Relaxed point defects in La2Zn2AsSbO2 (P4mm)

Each is one defect in a periodic cell, named by the atoms that it adds and removes. Nearby atoms may have rearranged, and its site needn't be the most stable one. Unless it was free, the lattice is the bulk crystal's, which may come from another functional.

One interstitial Sb atom (As8La16O16Sb9Zn16, charge -1), loosely relaxed in r2SCAN:
65
Lattice="-8.316 -8.316 0 8.316 -8.316 0 0 -8.316 9.3668" pbc="T T T"
La -0.115 -16.714 1.028
La -0.014 -12.56 1.124
La 4.118 -12.57 1.133
La -4.181 -12.526 1.081
La -4.116 -8.363 1.059
La 0.041 -8.296 1.112
La 4.097 -8.303 1.1
La -0.009 -4.209 1.078
Sb 1.951 -14.953 2.488
As -6.246 -10.606 2.797
As -2.093 -10.423 2.803
As 6.234 -10.413 2.8
As 2.081 -6.267 2.821
As -2.055 -14.589 2.92
As 2.077 -10.346 2.878
As -2.091 -6.26 2.91
Zn 0.004 -18.766 4.299
Zn 2.075 -16.919 4.338
Zn -4.16 -10.466 4.308
Zn -0.084 -10.318 4.338
Zn 4.245 -10.307 4.343
Zn -2.056 -16.668 4.418
Zn -4.163 -14.563 4.367
Zn -6.243 -12.576 4.369
Zn -2.11 -12.47 4.363
Zn 6.265 -12.421 4.375
Zn -2.095 -8.38 4.409
Zn 2.08 -8.267 4.377
Zn 0.034 -6.236 4.375
Zn -0.179 -14.499 4.785
As 2.307 -13.946 4.766
Zn 4.608 -14.483 4.857
Zn 2.085 -11.657 4.962
Sb 0.009 -20.783 6.103
Sb -0.004 -16.774 6.135
Sb 4.165 -16.784 6.13
Sb -4.155 -16.611 6.112
Sb -4.179 -12.486 6.096
Sb -0.006 -8.299 6.106
Sb -0.221 -12.24 6.274
Sb 4.412 -12.171 6.335
La 2.073 -14.556 7.988
La 2.075 -18.756 8.127
La -6.246 -14.591 8.074
La -2.08 -14.557 8.076
La 6.222 -14.553 8.068
La -2.175 -10.43 8.149
La 2.077 -10.402 8.142
La -2.003 -18.708 8.192
O -0.051 -22.91 9.183
O -6.252 -16.664 9.227
O 2.072 -16.632 9.243
O -4.147 -14.593 9.182
O 0.004 -14.566 9.225
O 4.13 -14.565 9.227
O 2.07 -12.512 9.235
O -2.054 -20.835 9.326
O 2.065 -20.846 9.259
O 4.082 -18.76 9.349
O -4.149 -18.744 9.308
O -2.025 -16.61 9.294
O 6.143 -16.632 9.257
O -2.128 -12.527 9.326
O -0.051 -10.454 9.268
O 0.051 -18.732 9.356

One interstitial Sb atom (As8La16O16Sb9Zn16, charge +2, atomic moments summing to 0.5 μB), loosely relaxed in r2SCAN:
65
Lattice="-8.316 -8.316 0 8.316 -8.316 0 0 -8.316 9.3668" pbc="T T T"
La -0.018 -16.621 1.084
La -4.158 -12.449 1.135
La -0.034 -12.414 1.105
La 4.186 -12.415 1.104
La -4.148 -8.306 1.082
La -0.001 -8.295 1.1
La 4.152 -8.297 1.102
La -0.005 -4.132 1.13
As -2.184 -14.493 2.803
As -6.241 -10.47 2.784
As -2.049 -10.366 2.803
As 6.204 -10.368 2.801
As 2.075 -10.226 2.848
As -1.972 -6.182 2.795
Sb 2.078 -14.423 2.88
As 2.079 -6.21 2.851
Zn -2.181 -16.598 4.249
Zn -0.101 -18.846 4.278
Zn -4.057 -10.532 4.278
Zn -1.98 -8.282 4.251
Zn -4.201 -14.547 4.387
Zn -0.336 -14.458 4.39
Zn 4.493 -14.464 4.382
Zn -6.238 -12.524 4.402
Zn -2.106 -12.412 4.417
Zn 6.259 -12.416 4.41
Zn 2.077 -12.144 4.43
Zn -0.004 -10.353 4.374
Zn 4.164 -10.355 4.372
Zn 2.077 -8.231 4.408
Zn 0.048 -6.231 4.384
Zn 2.079 -17.623 4.832
As 2.07 -15.298 5.348
Sb -0.005 -20.8 6.125
Sb -0.167 -16.747 6.083
Sb 4.321 -16.748 6.081
Sb -4.121 -16.629 6.119
Sb -4.155 -12.484 6.131
Sb -0.013 -12.45 6.109
Sb 4.173 -12.454 6.108
Sb -0.037 -8.311 6.122
La -2.107 -18.713 8.129
La -6.234 -14.531 8.115
La -2.091 -14.529 8.137
La 6.253 -14.529 8.136
La -2.046 -10.398 8.126
La 2.081 -10.37 8.102
La 2.079 -18.719 8.15
La 2.085 -14.483 8.224
O 0.001 -22.84 9.293
O -2.086 -20.769 9.289
O 2.08 -20.781 9.321
O -4.176 -18.693 9.279
O -0.012 -18.694 9.268
O 4.161 -18.693 9.27
O -6.236 -16.612 9.26
O -2.08 -16.614 9.274
O 2.08 -16.62 9.268
O 6.243 -16.614 9.271
O -4.169 -14.525 9.294
O -0.02 -14.525 9.289
O 4.169 -14.525 9.303
O -2.073 -12.452 9.286
O 2.08 -12.415 9.317
O 0.01 -10.377 9.278

One interstitial La atom (As8La17O16Sb8Zn16, charge +3), loosely relaxed in r2SCAN:
65
Lattice="-8.316 -8.316 0 8.316 -8.316 0 0 -8.316 9.3668" pbc="T T T"
O -4.17 -10.443 0.002
O 4.188 -6.291 0.003
La -0.081 -16.678 0.993
La 4.187 -12.458 1.046
La 0.015 -12.515 1.108
La -0.019 -8.396 1.15
La 4.182 -8.38 1.126
La -4.118 -8.342 1.105
La 0.001 -4.187 1.132
La -4.146 -12.532 1.19
As 2.297 -14.187 2.813
As 6.241 -10.464 2.838
As 2.079 -10.21 2.766
As -1.881 -6.305 2.79
As -2.018 -14.63 2.908
As -6.232 -10.809 2.949
As -2.092 -10.435 2.938
As 2.14 -6.307 2.913
La 1.732 -16.64 4.085
Zn 4.459 -14.534 4.138
Zn 2.139 -12.037 4.214
Zn 6.326 -12.592 4.332
Zn 0.017 -10.382 4.342
Zn 4.17 -10.33 4.344
Zn -2.163 -16.776 4.38
Zn -4.123 -14.603 4.424
Zn -2.08 -12.475 4.425
Zn -4.174 -10.495 4.448
Zn -2.059 -8.32 4.409
Zn 2.07 -8.307 4.438
Zn 0.083 -6.336 4.423
Zn -0.177 -18.978 4.517
Zn -6.205 -12.733 4.598
Zn -0.588 -14.617 4.886
Zn 2.317 -14.109 5.397
Sb 4.004 -16.498 6.062
Sb 4.269 -12.43 6.063
Sb -0.022 -20.933 6.218
Sb -4.188 -16.663 6.163
Sb -4.066 -12.501 6.203
Sb 0.173 -12.509 6.153
Sb -0.043 -8.417 6.161
Sb -0.21 -16.802 6.331
La 2.066 -18.756 8.118
La -6.223 -14.6 8.126
La 6.228 -14.566 8.119
La -2.063 -10.452 8.084
La -2.111 -18.781 8.195
La -2.086 -14.611 8.177
La 2.117 -10.429 8.178
La 2.073 -14.619 8.355
O 2.085 -20.82 9.247
O 4.173 -18.713 9.22
O 6.24 -16.676 9.227
O 0 -22.913 9.278
O -2.081 -20.854 9.344
O -0.012 -18.774 9.311
O 2.084 -16.713 9.345
O -4.154 -14.595 9.299
O -0.025 -14.606 9.347
O -2.039 -12.499 9.261
O 2.099 -12.501 9.335
O 0.006 -10.434 9.265
O -6.233 -16.668 9.36
O -2.099 -16.692 9.353

One interstitial La atom (As8La17O16Sb8Zn16, charge +1), loosely relaxed in r2SCAN:
65
Lattice="-8.316 -8.316 0 8.316 -8.316 0 0 -8.316 9.3668" pbc="T T T"
La -0.02 -16.657 1.112
La -4.181 -12.542 1.112
La -0.032 -12.489 1.073
La 4.137 -12.525 1.12
La -4.149 -8.359 1.07
La -0.022 -8.358 1.132
La 4.175 -8.365 1.119
La 0.034 -4.244 1.153
As -2.209 -14.605 2.844
As 1.848 -14.26 2.817
As -6.226 -10.704 2.837
As -2.033 -10.486 2.834
As 6.236 -10.462 2.813
As 2.069 -10.143 2.766
As -2.166 -6.319 2.947
As 2.036 -6.261 2.911
Zn 2.081 -12.013 4.13
Zn -2.175 -16.7 4.334
Zn 4.187 -10.32 4.306
Zn -0.096 -18.863 4.399
La 2.21 -16.67 4.376
Zn -4.211 -14.603 4.425
Zn -0.254 -14.6 4.386
Zn -2.074 -12.572 4.393
Zn 6.261 -12.492 4.391
Zn -3.963 -10.614 4.434
Zn 0.004 -10.353 4.383
Zn -2.005 -8.447 4.372
Zn -0.025 -6.285 4.423
Zn -6.224 -12.609 4.539
Zn 2.061 -8.25 4.471
Zn 4.608 -14.632 4.951
Zn 2.166 -14.005 5.363
Sb -4.164 -16.678 6.142
Sb 0.032 -12.464 6.09
Sb 4.185 -12.32 6.117
Sb -0.033 -20.853 6.177
Sb -0.152 -16.731 6.16
Sb -4.092 -12.564 6.198
Sb 0.004 -8.36 6.168
Sb 4.419 -16.883 6.359
La 2.089 -18.762 8.142
La -2.098 -18.745 8.13
La -6.241 -14.597 8.109
La -2.087 -14.601 8.135
La 6.262 -14.603 8.139
La 2.074 -10.438 8.147
La 2.089 -14.656 8.197
La -2.023 -10.493 8.21
O -0.003 -22.914 9.275
O -2.104 -20.83 9.274
O 2.076 -20.827 9.255
O 4.164 -18.78 9.322
O -4.182 -18.747 9.314
O -0.018 -18.726 9.267
O -6.241 -16.66 9.31
O -2.102 -16.667 9.322
O 2.079 -16.71 9.317
O 6.281 -16.683 9.335
O -4.18 -14.597 9.293
O -0.025 -14.621 9.314
O 4.178 -14.62 9.298
O -2.067 -12.569 9.346
O 2.077 -12.535 9.266
O 0.039 -10.451 9.345

One interstitial Zn atom (As8La16O16Sb8Zn17, charge +2), loosely relaxed in r2SCAN:
65
Lattice="-8.316 -8.316 0 8.316 -8.316 0 0 -8.316 9.3668" pbc="T T T"
O 2.078 -8.392 0.024
O 4.191 -6.278 0.014
La -0.014 -16.682 1.095
La -0.006 -12.501 1.119
La 4.159 -12.501 1.112
La -4.15 -8.364 1.099
La -4.129 -12.482 1.154
La -0.031 -8.384 1.178
La 4.182 -8.385 1.176
La -0.032 -4.17 1.153
As 2.077 -14.657 2.832
As -2.172 -14.579 2.818
As -6.233 -10.588 2.798
As -1.992 -6.27 2.816
As -2.086 -10.407 2.936
As 2.086 -10.428 2.88
As 6.249 -10.416 2.909
As 2.077 -6.32 2.913
Zn 2.067 -16.943 4.194
Zn -0.223 -14.538 4.244
Zn 4.375 -14.502 4.246
Zn 0.026 -18.763 4.377
Zn -2.097 -16.635 4.435
Zn -4.176 -14.551 4.429
Zn -2.106 -12.494 4.418
Zn 6.291 -12.494 4.398
Zn 2.11 -12.299 4.429
Zn -4.189 -10.417 4.385
Zn 0.003 -10.399 4.433
Zn 4.189 -10.372 4.435
Zn -2.076 -8.302 4.446
Zn 0.025 -6.256 4.432
Zn -6.232 -12.575 4.453
Zn 2.073 -8.356 4.463
Zn 2.063 -14.685 5.356
Sb 0.061 -16.595 6.078
Sb 4.059 -16.547 6.089
Sb 0.023 -12.566 6.127
Sb 4.19 -12.527 6.122
Sb 0.001 -20.785 6.155
Sb -4.147 -16.63 6.164
Sb -4.142 -12.44 6.154
Sb -0.029 -8.347 6.168
La -2.069 -18.735 8.121
La -6.235 -14.582 8.122
La -2.078 -14.587 8.147
La -2.084 -10.421 8.128
La 2.086 -10.423 8.14
La 2.08 -18.742 8.158
La 6.241 -14.584 8.154
La 2.084 -14.593 8.391
O -0.003 -22.899 9.305
O -2.07 -20.811 9.295
O 2.079 -20.824 9.306
O -4.146 -18.746 9.275
O -0.007 -18.744 9.298
O 4.161 -18.743 9.295
O -6.236 -16.671 9.297
O -2.072 -16.672 9.292
O 6.232 -16.674 9.29
O -4.163 -14.585 9.299
O -2.081 -12.5 9.29
O -0.011 -10.433 9.272
O -0.042 -14.596 9.365
O 2.082 -12.473 9.353

One interstitial Zn atom (As8La16O16Sb8Zn17, charge +1, atomic moments summing to 0.6 μB), relaxed in r2SCAN:
65
Lattice="-8.316 -8.316 0 8.316 -8.316 0 0 -8.316 9.3668" pbc="T T T"
O 2.081 -8.389 0.008
O 4.2 -6.269 0.008
O 2.081 -4.146 0.002
La -0.009 -16.672 1.111
La -0.006 -12.498 1.115
La 4.16 -12.499 1.113
La -4.153 -8.355 1.109
La -4.131 -12.481 1.155
La -0.028 -8.373 1.155
La 4.181 -8.376 1.158
La -0.031 -4.166 1.154
As -2.161 -14.582 2.839
As -6.238 -10.537 2.824
As -1.993 -6.269 2.831
As 2.078 -14.603 2.881
As -2.075 -10.425 2.885
As 2.078 -10.363 2.852
As 6.235 -10.431 2.883
As 2.079 -6.283 2.892
Zn 2.077 -16.927 4.293
Zn -0.214 -14.56 4.302
Zn 4.381 -14.557 4.299
Zn -0.004 -18.771 4.393
Zn -2.109 -16.669 4.427
Zn -4.181 -14.576 4.43
Zn -6.237 -12.553 4.437
Zn -2.099 -12.485 4.433
Zn 6.267 -12.493 4.426
Zn 2.08 -12.282 4.371
Zn -4.146 -10.451 4.393
Zn -0.008 -10.39 4.415
Zn 4.175 -10.392 4.416
Zn -2.053 -8.349 4.425
Zn 2.078 -8.325 4.441
Zn 0.035 -6.267 4.431
Zn 2.082 -14.652 5.444
Sb 0.021 -16.645 6.089
Sb 4.137 -16.643 6.089
Sb 0.013 -12.512 6.109
Sb 4.154 -12.513 6.106
Sb -0.001 -20.81 6.154
Sb -4.153 -16.658 6.159
Sb -4.152 -12.489 6.154
Sb -0.006 -8.346 6.161
La -2.073 -18.738 8.108
La 2.082 -18.733 8.144
La -6.235 -14.583 8.13
La -2.072 -14.582 8.142
La 6.234 -14.584 8.141
La -2.079 -10.423 8.109
La 2.082 -10.432 8.141
La 2.087 -14.581 8.351
O -0.007 -22.9 9.303
O -2.07 -20.812 9.288
O 2.08 -20.819 9.303
O -4.15 -18.74 9.282
O -0.009 -18.743 9.286
O 4.161 -18.745 9.286
O -6.236 -16.666 9.303
O -2.08 -16.671 9.284
O 6.242 -16.671 9.288
O -4.162 -14.584 9.298
O -2.083 -12.495 9.287
O -0.013 -10.424 9.281
O -0.047 -14.584 9.355

O in place of one Sb atom (As8La16O17Sb7Zn16, charge +1), loosely relaxed in r2SCAN:
64
Lattice="-8.316 -8.316 0 8.316 -8.316 0 0 -8.316 9.3668" pbc="T T T"
O -2.082 -12.472 0.011
O 2.085 -12.474 0.012
O -4.161 -10.401 0.009
O 4.158 -10.395 0.01
O -4.16 -6.231 0.007
O 4.159 -6.237 0.012
O -2.081 -4.161 0.011
O 2.085 -4.158 0.012
La -0.002 -16.634 1.18
La -4.16 -12.472 1.233
La -0.002 -12.479 1.198
La 4.156 -12.476 1.229
La -4.165 -8.315 1.197
La -0.006 -8.315 1.209
La 4.161 -8.318 1.205
La -0.003 -4.155 1.199
As -2.084 -14.539 2.947
As 2.082 -14.547 2.942
As -6.233 -10.402 2.943
As 6.232 -10.412 2.947
As -2.077 -10.395 2.976
As 2.077 -10.397 2.976
As -2.078 -6.237 2.977
As 2.077 -6.236 2.976
Zn 0.002 -18.613 4.431
Zn 1.975 -16.632 4.445
Zn 0.002 -14.65 4.432
Zn -1.972 -16.633 4.452
Zn -4.139 -14.54 4.479
Zn 4.147 -14.543 4.474
Zn -6.228 -12.462 4.508
Zn -2.086 -12.481 4.514
Zn 2.087 -12.488 4.506
Zn 6.23 -12.468 4.516
Zn -4.169 -10.403 4.478
Zn 0.003 -10.448 4.478
Zn 4.175 -10.409 4.481
Zn -2.131 -8.316 4.485
Zn 2.13 -8.316 4.487
Zn 0.002 -6.186 4.482
O -0.002 -16.631 5.06
Sb 0.004 -20.639 6.207
Sb -4.004 -16.631 6.202
Sb 4.005 -16.628 6.203
Sb 0.002 -12.62 6.21
Sb -4.157 -12.469 6.223
Sb 4.156 -12.478 6.223
Sb -0.001 -8.319 6.189
La -2.107 -18.739 8.216
La 2.11 -18.738 8.228
La -6.233 -14.544 8.195
La -2.103 -14.526 8.22
La 2.112 -14.525 8.224
La 6.235 -14.548 8.195
La -2.082 -10.402 8.198
La 2.083 -10.404 8.194
O -0.004 -18.689 9.33
O -6.228 -16.632 9.348
O -2.059 -16.633 9.33
O 2.061 -16.63 9.339
O 0 -14.574 9.33
O -0.004 -22.864 9.351
O 6.233 -16.632 9.353
O -0.003 -10.403 9.35

O in place of one La atom (As8La15O17Sb8Zn16, charge -3), loosely relaxed in r2SCAN:
64
Lattice="-8.316 -8.316 0 8.316 -8.316 0 0 -8.316 9.3668" pbc="T T T"
O -2.104 -12.464 0.019
O 2.108 -12.465 0.026
O -0.005 -10.394 0.04
O -2.065 -8.306 0.049
O -0.004 -6.281 0.045
O -4.111 -6.213 0.04
O 4.112 -6.209 0.038
O -4.128 -10.403 0.076
O 4.126 -10.407 0.079
O 2.066 -8.306 0.051
O -2.078 -4.231 0.095
O 2.079 -4.234 0.102
O 0 -2.361 0.25
La -4.165 -12.476 1.224
La -0.003 -12.548 1.178
La 4.167 -12.476 1.229
La -4.185 -8.308 1.25
La -0.002 -8.342 1.225
La 4.184 -8.307 1.241
La -0.004 -4.221 1.337
As -2.115 -10.49 2.938
As 2.122 -10.469 2.925
As -2.092 -14.564 2.959
As 2.126 -14.547 2.973
As -6.186 -10.431 2.984
As 6.186 -10.446 2.992
As -2.056 -6.274 3.089
As 2.09 -6.275 3.062
Zn 0.015 -10.401 4.315
Zn 0.002 -18.573 4.383
Zn -2.082 -16.625 4.449
Zn 0.008 -14.476 4.435
Zn 0.034 -5.79 4.386
Zn 2.056 -16.615 4.456
Zn -4.106 -14.501 4.545
Zn -2.112 -12.53 4.521
Zn 2.122 -12.511 4.52
Zn -4.163 -10.407 4.528
Zn 4.162 -10.401 4.53
Zn -2.22 -8.444 4.462
Zn 2.171 -8.422 4.461
Zn 4.14 -14.496 4.576
Zn -6.14 -12.393 4.596
Zn 6.155 -12.39 4.626
Sb -0.033 -8.111 5.841
Sb 0.016 -20.593 6.237
Sb -4.154 -16.617 6.232
Sb 4.122 -16.633 6.241
Sb -0.014 -16.534 6.191
Sb 0.004 -12.345 6.179
Sb -4.113 -12.446 6.327
Sb 4.11 -12.425 6.338
O 0.005 -9.143 7.506
La -2.077 -14.523 8.249
La -2.119 -18.706 8.266
La 2.123 -18.705 8.269
La -6.262 -14.613 8.282
La 6.262 -14.611 8.279
La 2.077 -14.523 8.251
La -1.892 -10.302 8.428
La 1.898 -10.304 8.429
O 0.002 -22.651 9.187
O -5.987 -16.578 9.337
O 5.994 -16.574 9.334

O in place of one La atom (As8La15O17Sb8Zn16, charge -5), loosely relaxed in r2SCAN:
64
Lattice="-8.316 -8.316 0 8.316 -8.316 0 0 -8.316 9.3668" pbc="T T T"
O 4.137 -10.503 0.022
O 2.072 -8.35 0.019
O -4.148 -6.274 0.039
O -0.015 -6.251 0.038
O -2.109 -4.236 0.036
O 2.139 -12.539 0.137
O -4.167 -10.484 0.084
O -2.09 -8.333 0.067
O 2.086 -4.24 0.054
O -2.181 -12.552 0.166
O 0.016 -10.253 0.581
La 4.209 -8.413 1.146
La -0.02 -12.545 1.159
La 4.154 -12.531 1.248
La -4.22 -8.389 1.214
La -0.017 -4.135 1.208
La -4.186 -12.555 1.254
La -0.001 -8.251 1.367
As 2.269 -6.5 2.844
As -6.238 -10.519 2.943
As -2.177 -6.401 2.943
As -2.07 -14.67 2.962
As 2.123 -14.66 2.998
As 6.245 -10.522 2.965
As -2.13 -10.52 3.089
As 2.137 -10.537 3.069
Zn 0.086 -6.224 4.152
Zn -6.234 -12.678 4.311
Zn -2.042 -16.75 4.436
Zn 0.012 -14.638 4.419
Zn 0.031 -18.823 4.496
Zn 2.051 -16.75 4.471
Zn -4.096 -14.619 4.511
Zn 6.252 -12.603 4.48
Zn -4.23 -10.493 4.526
Zn 0.015 -10.467 4.538
Zn 4.231 -10.489 4.527
Zn 2.159 -8.422 4.533
Zn 4.145 -14.596 4.571
Zn -2.133 -12.628 4.568
Zn 2.145 -12.604 4.572
Zn -2.129 -8.406 4.57
Sb 0.07 -20.996 6.032
Sb 0.023 -8.305 6.142
Sb -4.081 -16.698 6.241
Sb -0.012 -16.691 6.221
Sb 0.002 -12.585 6.217
Sb 4.09 -16.709 6.252
Sb -4.244 -12.559 6.261
Sb 4.218 -12.517 6.321
O -0.098 -19.939 8.002
La 2.083 -14.606 8.249
La -2.06 -10.422 8.224
La -1.988 -18.771 8.349
La 1.906 -18.791 8.317
La -6.295 -14.635 8.284
La -2.1 -14.605 8.258
La 6.303 -14.625 8.274
La 2.046 -10.401 8.273
O -0.004 -22.741 9.249
O -6.025 -16.69 9.225
O 6.036 -16.705 9.167
O -0.015 -10.676 9.195
O 4.133 -14.603 9.356

O in place of one Zn atom (As8La16O17Sb8Zn15, charge -2), loosely relaxed in r2SCAN:
64
Lattice="-8.316 -8.316 0 8.316 -8.316 0 0 -8.316 9.3668" pbc="T T T"
O 0.033 -10.465 0.063
La 4.227 -12.555 1.131
La -4.188 -12.54 1.119
La 4.174 -8.325 1.131
La 0.05 -4.196 1.113
La 0.049 -16.63 1.191
La 0.046 -12.541 1.206
La -4.122 -8.318 1.164
La 0.029 -8.346 1.181
As -6.13 -10.534 2.737
As 6.231 -10.49 2.838
As -2.094 -10.431 2.924
As 2.147 -10.337 2.88
As -2.082 -6.298 2.937
As 2.128 -6.271 2.908
As 2.063 -14.506 2.969
As -1.972 -14.687 3.1
Zn 0.17 -18.695 4.055
Zn 0.023 -10.219 4.33
Zn -6.181 -12.484 4.377
Zn 6.22 -12.534 4.425
Zn 2.113 -12.406 4.396
Zn 4.2 -10.418 4.432
Zn -4.302 -10.321 4.431
Zn 2.137 -8.301 4.443
Zn 0.024 -6.162 4.402
Zn -1.986 -16.859 4.531
Zn 4.019 -14.666 4.487
Zn -4.109 -14.576 4.48
Zn 0.131 -14.407 4.535
Zn -2.055 -12.443 4.504
Zn -2.141 -8.338 4.526
Sb 0.026 -20.631 6.084
Sb 0.049 -12.15 6.123
Sb 0.041 -8.188 6.135
Sb 0.049 -17.22 6.216
Sb -4.129 -16.675 6.184
Sb 4.103 -16.689 6.192
Sb -4.151 -12.484 6.173
Sb 4.185 -12.488 6.163
O 0.109 -15.094 6.418
La -1.927 -14.611 8.027
La 2.017 -14.616 8.003
La -6.19 -14.569 8.142
La 6.255 -14.588 8.131
La -2.043 -18.765 8.231
La 2.132 -18.761 8.203
La -2.042 -10.385 8.157
La 2.117 -10.395 8.161
O 2.092 -12.538 9.229
O 0.029 -22.894 9.311
O 2.124 -20.851 9.342
O -4.151 -18.73 9.328
O 4.206 -18.748 9.345
O -2.029 -16.651 9.319
O 2.086 -16.651 9.315
O -6.199 -16.622 9.34
O -4.113 -14.595 9.293
O 0.03 -14.6 9.328
O 4.194 -14.597 9.303
O -2.015 -12.526 9.252
O 0.031 -10.388 9.338
O -2.048 -20.866 9.362
O 6.289 -16.631 9.35

O in place of one Zn atom (As8La16O17Sb8Zn15, charge -4), loosely relaxed in r2SCAN:
64
Lattice="-8.316 -8.316 0 8.316 -8.316 0 0 -8.316 9.3668" pbc="T T T"
O 4.137 -10.402 0.032
O 4.133 -6.219 0.045
O 2.042 -8.311 0.052
O 6.234 -8.314 0.053
La -0.018 -16.63 1.235
La -4.191 -12.46 1.21
La -0.025 -12.453 1.181
La 4.125 -12.48 1.205
La -4.2 -8.316 1.204
La -0.046 -8.32 1.2
La 4.137 -8.315 1.207
La -0.038 -4.171 1.19
As 1.934 -14.353 2.884
As -6.419 -10.605 2.882
As -1.921 -10.534 2.932
As -2.103 -14.581 3.011
As 6.211 -10.358 3.01
As 2.127 -10.341 2.962
As 2.089 -6.302 2.96
As -1.998 -6.107 2.955
O -4.06 -8.38 3.404
Zn 3.781 -14.982 4.38
Zn 0.043 -10.432 4.445
Zn -2.243 -8.36 4.371
Zn 0.056 -18.646 4.502
Zn 0.08 -14.616 4.497
Zn -4.166 -14.537 4.488
Zn -6.289 -12.535 4.463
Zn -2.086 -12.461 4.506
Zn 6.217 -12.473 4.518
Zn 2.074 -12.434 4.475
Zn 4.166 -10.382 4.501
Zn -4.64 -9.996 4.46
Zn 2.044 -8.319 4.498
Zn -0.011 -6.216 4.46
Zn -2.068 -16.625 4.579
Sb -4.216 -16.615 6.245
Sb 0.035 -16.629 6.217
Sb -0.001 -12.474 6.247
Sb 4.131 -12.479 6.189
Sb -4.19 -12.423 6.155
Sb -0.071 -8.323 6.159
Sb -0.011 -20.794 6.255
Sb 4.113 -16.61 6.48
La -2.105 -18.699 8.164
La 2.071 -18.678 8.157
La -2.105 -14.558 8.164
La 2.066 -14.57 8.165
La 6.201 -14.563 8.182
La -6.272 -14.54 8.182
La -2.114 -10.373 8.173
La 2.045 -10.402 8.182
O -2.113 -20.79 9.338
O 2.068 -20.765 9.329
O -4.194 -18.743 9.344
O -0.02 -18.699 9.326
O -6.317 -16.63 9.344
O -2.084 -16.629 9.344
O -0.029 -14.558 9.34
O -4.194 -14.512 9.336
O -2.113 -12.465 9.332
O 2.06 -12.487 9.34
O -0.046 -10.384 9.349
O -0.042 -22.876 9.351

As in place of one O atom (As9La16O15Sb8Zn16, charge -1), relaxed in r2SCAN:
64
Lattice="-8.316 -8.316 0 8.316 -8.316 0 0 -8.316 9.3668" pbc="T T T"
O 2.081 -12.402 -0.001
La -4.141 -12.463 1.182
La -0.014 -12.477 1.183
La 4.174 -12.48 1.184
La 0.022 -8.313 1.179
La 4.134 -8.314 1.188
La -0.012 -4.149 1.183
La -0.247 -16.624 1.339
La -3.926 -8.316 1.295
As 2.083 -14.534 2.923
As -6.231 -10.416 2.921
As -2.043 -10.394 2.949
As 6.223 -10.398 2.95
As -2.045 -6.236 2.948
As -2.097 -14.544 2.951
As 2.087 -10.386 2.98
As 2.087 -6.244 2.979
Zn 0.023 -18.696 4.435
Zn 2.085 -16.632 4.437
Zn 0.019 -14.562 4.435
Zn 4.159 -14.561 4.43
Zn -2.08 -12.471 4.434
Zn 6.237 -12.474 4.433
Zn -4.158 -10.385 4.429
Zn -2.141 -16.631 4.524
Zn -4.16 -14.582 4.488
Zn 2.081 -12.512 4.485
Zn -6.234 -12.436 4.484
Zn 0.022 -10.366 4.488
Zn 4.157 -10.362 4.484
Zn -2.017 -8.315 4.53
Zn 2.079 -8.316 4.534
Zn 0.021 -6.264 4.488
Sb -0.034 -20.758 6.167
Sb 0.011 -16.629 6.168
Sb 4.16 -16.631 6.169
Sb -0.035 -12.5 6.168
Sb 4.2 -12.501 6.169
Sb -4.116 -12.442 6.17
Sb -4.165 -16.631 6.258
Sb 0.012 -8.315 6.256
La -6.23 -14.281 8.009
La 2.082 -10.661 8.009
La -2.081 -18.73 8.17
La 2.087 -18.682 8.17
La 2.088 -14.577 8.169
La -2.081 -14.527 8.171
La 6.256 -14.531 8.181
La -2.058 -10.412 8.182
O -0.091 -22.758 9.347
O -4.071 -18.817 9.338
O 0.013 -18.694 9.343
As -6.252 -16.629 9.307
O -2.019 -16.629 9.33
O 0.014 -14.565 9.343
O 4.147 -14.564 9.35
O -4.074 -14.437 9.333
O -0.084 -10.508 9.337
O -2.074 -20.784 9.359
O 4.146 -18.695 9.351
O 2.084 -16.629 9.352
O 6.188 -16.629 9.356
O -2.074 -12.473 9.362
O 2.084 -12.541 9.364

As in place of one La atom (As9La15O16Sb8Zn16, charge -2), loosely relaxed in r2SCAN:
64
Lattice="-8.316 -8.316 0 8.316 -8.316 0 0 -8.316 9.3668" pbc="T T T"
O -0.002 -10.386 0.019
O -2.073 -8.315 0.023
O 2.003 -8.255 0.003
O 0.055 -6.315 0.021
O 4.416 -6.249 0.207
O 2.058 -3.89 0.186
La -4.21 -12.505 1.134
La 4.136 -12.488 1.103
La -0.021 -16.646 1.207
La -0.021 -12.495 1.174
La -4.191 -8.328 1.17
La 4.187 -8.271 1.181
La 0.034 -4.118 1.166
La -0.089 -8.396 1.309
As 6.09 -10.598 2.698
As 2.023 -10.396 2.939
As -2.08 -6.315 2.916
As -1.989 -14.612 3.024
As 2.084 -14.546 2.956
As -2.128 -10.462 2.96
As -6.284 -10.323 3.016
As 2.089 -6.226 2.961
Zn -0.19 -18.559 4.372
Zn -1.914 -16.779 4.439
Zn -4.109 -14.532 4.448
Zn 6.193 -12.475 4.385
Zn 4.199 -10.411 4.38
Zn 4.159 -14.533 4.469
Zn 2.08 -12.47 4.511
Zn -6.243 -12.43 4.483
Zn -0.035 -10.399 4.477
Zn -4.181 -10.334 4.532
Zn -2.111 -8.351 4.482
Zn 2.112 -8.316 4.49
Zn -0.004 -6.181 4.456
Zn 2.048 -16.603 4.571
Zn 0.05 -14.549 4.569
Zn -2.045 -12.495 4.553
Sb -0.041 -20.691 6.126
Sb -4.072 -16.64 6.126
Sb 4.171 -16.56 6.24
Sb -4.169 -12.463 6.209
Sb 4.17 -12.454 6.173
Sb 0.032 -12.431 6.248
Sb 0 -8.278 6.171
Sb 0.101 -16.515 6.388
La -2.067 -18.697 8.148
La 2.047 -18.696 8.147
La -6.269 -14.571 8.141
La -2.074 -14.577 8.146
La 6.202 -14.534 8.182
La -2.084 -10.384 8.167
La 2.086 -10.416 8.171
As 1.601 -15.023 8.337
O -0.01 -22.877 9.333
O 2.041 -20.804 9.292
O -2.041 -20.747 9.325
O -4.131 -18.666 9.314
O 4.096 -18.694 9.285
O 6.253 -16.659 9.35
O -6.252 -16.627 9.331
O -4.181 -14.585 9.287
O -2.072 -12.526 9.273
O -0.038 -10.366 9.328
